Relaxed structures: VIr2

Films of VIr2 with (001) faces were cut to different thicknesses. Each has the bulk's composition, and bare surfaces. The in-plane lattice was held at the bulk's, and all atoms relaxed.

VIr2 (I41/amd), spin-polarized, relaxed in r2SCAN+D3(BJ)-ATM:
{"group": "I4_1/amd", "origin": 2, "cell": {"a": 3.78, "c": 23.105}, "sites": [["Ir", "8e", 0, 0.25, 0.1251], ["Ir", "8e", 0, 0.25, 0.7913], ["V", "8e", 0, 0.25, 0.2942]]}

The (001) surface of VIr2 (I41/amd), 5.8 Å film, spin-polarized, relaxed in r2SCAN:
6
Lattice="3.7858 0 0 0 3.7858 0 0 0 16.8591" pbc="T T F"
Ir 1.893 0 6.546
V 0 1.893 6.569
Ir 0 0 8.43
Ir 1.893 1.893 8.43
Ir 1.893 0 10.313
V 0 1.893 10.29

The (001) surface of VIr2 (I41/amd), 5.8 Å film, spin-polarized, relaxed in PBEsol:
6
Lattice="3.7683 0 0 0 3.7683 0 0 0 16.8591" pbc="T T F"
Ir 1.884 0 6.576
V 0 1.884 6.569
Ir 0 0 8.43
Ir 1.884 1.884 8.429
Ir 1.884 0 10.283
V 0 1.884 10.291

The (001) surface of VIr2 (I41/amd), 5.8 Å film, spin-polarized, relaxed in r2SCAN+D3(BJ)-ATM:
6
Lattice="3.7795 0 0 0 3.7795 0 0 0 16.8591" pbc="T T F"
Ir 1.89 0 6.547
V 0 1.89 6.571
Ir 0 0 8.43
Ir 1.89 1.89 8.43
Ir 1.89 0 10.312
V 0 1.89 10.288

The (001) surface of VIr2 (I41/amd), 11.5 Å film, spin-polarized, relaxed in r2SCAN:
12
Lattice="3.7858 0 0 0 3.7858 0 0 0 22.6183" pbc="T T F"
Ir 1.893 0 6.543
V 0 1.893 6.592
Ir 0 0 8.404
Ir 1.893 1.893 8.407
V 0 1.893 10.312
Ir 1.893 0 10.362
Ir 0 0 12.256
V 1.893 1.893 12.306
Ir 1.893 0 14.214
Ir 0 1.893 14.211
V 1.893 1.893 16.027
Ir 0 0 16.076

The (001) surface of VIr2 (I41/amd), 11.5 Å film, spin-polarized, relaxed in PBEsol:
12
Lattice="3.7683 0 0 0 3.7683 0 0 0 22.6183" pbc="T T F"
Ir 1.884 0 6.57
V 0 1.884 6.623
Ir 0 0 8.413
Ir 1.884 1.884 8.43
V 0 1.884 10.322
Ir 1.884 0 10.371
Ir 0 0 12.247
V 1.884 1.884 12.297
Ir 1.884 0 14.205
Ir 0 1.884 14.189
Ir 0 0 16.048
V 1.884 1.884 15.996

The (001) surface of VIr2 (I41/amd), 11.5 Å film, spin-polarized, relaxed in r2SCAN+D3(BJ)-ATM:
12
Lattice="3.7795 0 0 0 3.7795 0 0 0 22.6183" pbc="T T F"
Ir 1.89 0 6.548
V 0 1.89 6.597
Ir 0 0 8.411
Ir 1.89 1.89 8.414
V 0 1.89 10.314
Ir 1.89 0 10.364
Ir 0 0 12.254
V 1.89 1.89 12.304
Ir 1.89 0 14.207
Ir 0 1.89 14.205
V 1.89 1.89 16.021
Ir 0 0 16.071

The (001) surface of VIr2 (I41/amd), 17.3 Å film, spin-polarized, relaxed in r2SCAN:
18
Lattice="3.7858 0 0 0 3.7858 0 0 0 28.3775" pbc="T T F"
Ir 1.893 0 6.523
V 0 1.893 6.57
Ir 0 0 8.392
Ir 1.893 1.893 8.392
Ir 1.893 0 10.347
V 0 1.893 10.288
Ir 0 0 12.253
V 1.893 1.893 12.313
Ir 1.893 0 14.193
Ir 0 1.893 14.185
Ir 0 0 16.125
V 1.893 1.893 16.064
Ir 0 1.893 18.03
V 1.893 0 18.089
Ir 0 0 19.986
Ir 1.893 1.893 19.986
V 1.893 0 21.807
Ir 0 1.893 21.854

The (001) surface of VIr2 (I41/amd), 17.3 Å film, spin-polarized, relaxed in PBEsol:
18
Lattice="3.7683 0 0 0 3.7683 0 0 0 28.3775" pbc="T T F"
Ir 1.884 0 6.565
V 0 1.884 6.609
Ir 0 0 8.414
Ir 1.884 1.884 8.429
V 0 1.884 10.305
Ir 1.884 0 10.367
Ir 0 0 12.258
V 1.884 1.884 12.325
Ir 1.884 0 14.201
Ir 0 1.884 14.177
Ir 0 0 16.119
V 1.884 1.884 16.052
Ir 0 1.884 18.01
V 1.884 0 18.072
Ir 1.884 1.884 19.949
Ir 0 0 19.964
V 1.884 0 21.768
Ir 0 1.884 21.813

The (001) surface of VIr2 (I41/amd), 17.3 Å film, spin-polarized, relaxed in r2SCAN+D3(BJ)-ATM:
18
Lattice="3.7795 0 0 0 3.7795 0 0 0 28.3775" pbc="T T F"
Ir 1.89 0 6.534
V 0 1.89 6.581
Ir 0 0 8.404
Ir 1.89 1.89 8.404
V 0 1.89 10.295
Ir 1.89 0 10.354
Ir 0 0 12.256
V 1.89 1.89 12.316
Ir 1.89 0 14.193
Ir 0 1.89 14.184
Ir 0 0 16.122
V 1.89 1.89 16.061
Ir 0 1.89 18.023
V 1.89 0 18.082
Ir 0 0 19.974
Ir 1.89 1.89 19.974
V 1.89 0 21.797
Ir 0 1.89 21.844
